Relaxed point defects in Si2AlS (P-3m1)

Each is one defect in a periodic cell, named by the atoms that it adds and removes. Nearby atoms may have rearranged, and its site needn't be the most stable one. Unless it was free, the lattice is the bulk crystal's, which may come from another functional.

One S vacancy (Al18S17Si36), relaxed in HSE06:
71
Lattice="-11.2349 0 0 5.6175 -9.7297 0 0 0 14.7137" pbc="T T T"
Si -1.879 -9.726 1.15
Si 1.879 -9.726 1.15
Si -3.742 -6.485 1.19
Si 0 -6.487 1.174
Si 3.742 -6.485 1.19
Si -5.617 -3.25 1.15
Si -1.873 -3.243 1.174
Si 1.873 -3.243 1.174
Si 0 -0.003 1.19
Si -5.617 -7.568 2.011
Si -1.869 -7.573 2.004
Si 1.869 -7.573 2.004
Si -7.487 -4.319 2.004
Si -3.748 -4.319 2.004
Si 0 -4.324 2.002
Si -9.356 -1.082 2.004
Si -5.617 -1.081 1.966
Si -1.879 -1.082 2.004
Al -5.617 -7.568 4.439
Al -1.871 -7.572 4.437
Al 1.871 -7.572 4.437
Al -7.487 -4.321 4.437
Al -3.748 -4.321 4.437
Al 0 -4.324 4.433
Al -9.358 -1.081 4.437
Al -5.617 -1.081 4.41
Al -1.877 -1.081 4.437
S 0 -8.658 5.372
S -3.745 -8.649 5.38
S 3.745 -8.649 5.38
S -5.617 -5.405 5.38
S -1.873 -5.406 5.37
S 1.873 -5.406 5.37
S -7.482 -2.158 5.372
S -3.753 -2.158 5.372
S 0 -2.161 5.37
S -5.617 -1.081 9.329
S -1.917 -7.567 9.351
S 1.917 -7.567 9.351
S -7.468 -4.363 9.351
S -3.767 -4.363 9.351
S 0 -4.324 9.351
S -9.385 -1.043 9.351
S -1.85 -1.043 9.351
Al -3.87 -8.576 10.279
Al 0 -8.644 10.259
Al 3.87 -8.576 10.279
Al -5.617 -5.55 10.279
Al -1.883 -5.412 10.273
Al 1.883 -5.412 10.273
Al -7.494 -2.165 10.259
Al -3.741 -2.165 10.259
Al 0 -2.15 10.273
Si -3.766 -8.637 12.719
Si 0 -8.639 12.692
Si 3.766 -8.637 12.719
Si -5.617 -5.429 12.719
Si -1.873 -5.406 12.708
Si 1.873 -5.406 12.708
Si -7.499 -2.167 12.692
Si -3.736 -2.167 12.692
Si 0 -2.161 12.708
Si -1.876 -9.728 13.503
Si 1.876 -9.728 13.503
Si 0 -6.484 13.539
Si -5.617 -3.247 13.503
Si -1.87 -3.245 13.539
Si 1.87 -3.245 13.539
Si -3.739 -6.483 13.56
Si 3.739 -6.483 13.56
Si 0 -0.007 13.56
